Relaxed surfaces of ScZrN2 (P4/mmm)

Miller indices refer to the conventional cell with roughly a = 3.2 Å, c = 4.5 Å. A slab's termination, or an adsorbate's site, needn't be the most stable one. Unless it was free, the lattice is the bulk crystal's, which may come from another functional.

A (110) slab with CO added as an adsorbate (CN16OSc8Zr8), relaxed in RPBE with the first 16 atoms held:
34
Lattice="4.5697 4.5823 0 -4.5697 4.5823 0 0 0 21.8735" pbc="T T F"
N -2.285 4.582 6.244
N 2.285 4.582 6.244
Sc 0 0 6.342
N 0 2.291 6.26
Sc 0 4.582 6.342
N 0 6.873 6.26
Zr -2.285 2.291 6.366
Zr 2.285 2.291 6.366
N 0 0 8.51
N -2.285 2.291 8.478
N 2.285 2.291 8.478
N 0 4.582 8.51
Sc 0 2.291 8.57
Zr -2.285 4.582 8.588
Zr 2.285 4.582 8.588
Sc 0 6.873 8.57
Zr -2.285 2.309 10.804
Sc -4.55 4.582 10.83
Sc -0.019 4.582 10.83
Zr -2.285 6.855 10.804
N 0 2.291 10.87
N -2.285 4.582 10.869
N 2.285 4.582 10.884
N 0 6.873 10.87
Sc 0 2.291 13.044
Zr 2.285 4.583 12.997
Sc 0 6.873 13.044
N 2.285 2.307 13.115
Zr -2.284 4.582 13.1
N 0.026 4.582 13.093
N 4.544 4.582 13.093
N 2.285 6.857 13.114
C -2.274 4.57 15.507
O -2.266 4.56 16.663

A (110) slab with CO added as an adsorbate (CN16OSc8Zr8), relaxed in RPBE with the first 16 atoms held:
34
Lattice="4.5697 4.5823 0 -4.5697 4.5823 0 0 0 21.8735" pbc="T T F"
N -2.285 4.582 6.244
N 2.285 4.582 6.244
Sc 0 0 6.342
N 0 2.291 6.26
Sc 0 4.582 6.342
N 0 6.873 6.26
Zr -2.285 2.291 6.366
Zr 2.285 2.291 6.366
N 0 0 8.51
N -2.285 2.291 8.478
N 2.285 2.291 8.478
N 0 4.582 8.51
Sc 0 2.291 8.57
Zr -2.285 4.582 8.588
Zr 2.285 4.582 8.588
Sc 0 6.873 8.57
Sc 0 0.01 10.818
Zr -2.268 2.291 10.8
Zr 2.268 2.291 10.8
Sc 0 4.572 10.818
N 0 2.291 10.852
N -2.285 4.582 10.9
N 2.285 4.582 10.9
N 0 6.873 10.853
Zr -2.285 4.583 13.013
Zr 2.285 4.582 13.013
Sc 0 6.873 13.021
Sc 0 2.291 13.122
N 0 4.596 13.102
N -2.269 6.874 13.114
N 2.268 6.874 13.114
N 0 9.151 13.102
C -0.011 2.291 15.576
O -0.021 2.291 16.728
